Relaxed surfaces of MnFe4Si3 (Im-3m)

Miller indices refer to the conventional cell with roughly a = 5.5 Å. A slab's termination, or an adsorbate's site, needn't be the most stable one. Unless it was free, the lattice is the bulk crystal's, which may come from another functional.

A (110) slab (12 Fe, 3 Mn and 9 Si atoms, net moment 8.9 μB), relaxed in r2SCAN with the first 8 atoms held:
24
Lattice="4.7602 0 0 -1.5867 4.4879 0 0 0 23.9967" pbc="T T F"
Fe 0.793 1.122 11.027
Si 3.173 1.122 11.027
Si 0 3.366 11.027
Fe 2.38 3.366 11.027
Mn 0 0 12.97
Fe 2.38 0 12.97
Fe -0.793 2.244 12.97
Si 1.587 2.244 12.97
Fe 0.753 1.064 7.089
Si 3.118 1.161 7.146
Si 0.055 3.327 7.146
Fe 2.421 3.424 7.089
Mn 1.587 2.244 9.027
Si 0 0 9.108
Fe 2.38 0 9.108
Fe -0.793 2.244 9.108
Si 3.181 1.116 14.85
Si -0.008 3.371 14.85
Fe 0.801 1.133 14.951
Fe 2.372 3.355 14.951
Fe 2.38 0 16.776
Fe -0.793 2.244 16.776
Si 0 0 16.985
Mn 1.587 2.244 17.432

A (211) slab (20 Fe, 5 Mn and 15 Si atoms, net moment 19.8 μB), relaxed in r2SCAN:
40
Lattice="4.7602 0 0 0 7.7733 0 0 0 25.4999" pbc="T T F"
Si 4.485 1.812 7.105
Fe 2.087 2.119 7.06
Mn 3.03 7.748 8.048
Fe 0.731 3.852 8.135
Si 3.136 3.948 8.264
Fe 0.677 0.05 8.353
Si 1.545 5.822 9.308
Fe 3.863 1.933 9.394
Fe 3.932 5.846 9.396
Si 1.523 1.945 9.453
Fe 2.34 3.893 10.526
Mn 4.734 3.868 10.452
Fe 2.354 7.747 10.485
Si 4.722 7.771 10.54
Si 3.151 1.933 11.62
Fe 0.787 5.822 11.632
Si 3.163 5.822 11.623
Fe 0.77 1.93 11.654
Si 1.587 3.887 12.75
Fe 3.967 3.885 12.75
Mn 1.587 7.762 12.75
Fe 3.967 7.757 12.75
Fe 2.404 1.93 13.845
Si 0.023 1.933 13.88
Si 0.01 5.822 13.877
Fe 2.387 5.822 13.867
Fe 0.833 3.893 14.974
Mn 3.2 3.868 15.048
Fe 0.819 7.747 15.015
Si 3.211 7.771 14.96
Si 1.65 1.945 16.047
Fe 4.071 1.933 16.106
Fe 4.002 5.846 16.104
Si 1.629 5.822 16.192
Fe 2.497 0.05 17.147
Si 0.037 3.948 17.236
Fe 2.443 3.852 17.365
Mn 0.143 7.748 17.452
Si 3.449 1.812 18.395
Fe 1.086 2.119 18.44

A (321) slab (28 Fe, 7 Mn and 21 Si atoms, net moment 24.8 μB), relaxed in r2SCAN with the first 24 atoms held:
56
Lattice="4.7602 0 0 -1.5867 11.874 0 0 0 25.2977" pbc="T T F"
Si 0 1.272 10.813
Fe 2.38 1.272 10.813
Fe -0.793 7.209 10.813
Si 1.587 7.209 10.813
Si 0 5.089 11.547
Fe 2.38 5.089 11.547
Fe -0.793 11.026 11.547
Mn 1.587 11.026 11.547
Fe 0.793 2.968 12.282
Si 3.173 2.968 12.282
Si 0 8.905 12.282
Fe 2.38 8.905 12.282
Si 1.587 0.848 13.016
Fe 3.967 0.848 13.016
Fe 0.793 6.785 13.016
Mn 3.173 6.785 13.016
Si 1.587 4.665 13.751
Fe 3.967 4.665 13.751
Fe 0.793 10.602 13.751
Si 3.173 10.602 13.751
Mn 0 2.544 14.485
Fe 2.38 2.544 14.485
Fe -0.793 8.481 14.485
Si 1.587 8.481 14.485
Mn 4.372 0.093 6.728
Fe 0.44 11.818 7.357
Si 1.413 9.67 7.658
Fe -0.992 9.876 7.866
Mn -0.082 7.538 8.174
Si 3.08 1.776 8.499
Fe 0.675 1.58 8.584
Fe 2.324 7.73 8.663
Si 3.146 5.52 9.234
Fe 2.374 11.427 9.261
Fe 0.77 5.587 9.412
Si 0.016 11.407 9.503
Mn 1.663 3.429 9.856
Fe 4.01 3.417 9.969
Fe 0.74 9.291 10.033
Si 3.145 9.335 10.13
Fe 0.819 0.408 15.195
Si 3.189 0.411 15.177
Si -0.032 6.351 15.193
Fe 2.347 6.402 15.37
Fe 0.85 4.275 15.945
Fe 2.423 10.182 15.904
Si 3.246 4.236 15.957
Mn 0.081 10.16 16.02
Si 1.527 2.16 16.658
Si 3.291 8.134 16.711
Fe 3.921 2.101 16.769
Fe 0.916 7.955 16.825
Fe 2.492 0.107 17.445
Si -1.467 11.798 17.42
Fe -0.655 9.708 18.232
Si 1.725 9.849 18.165
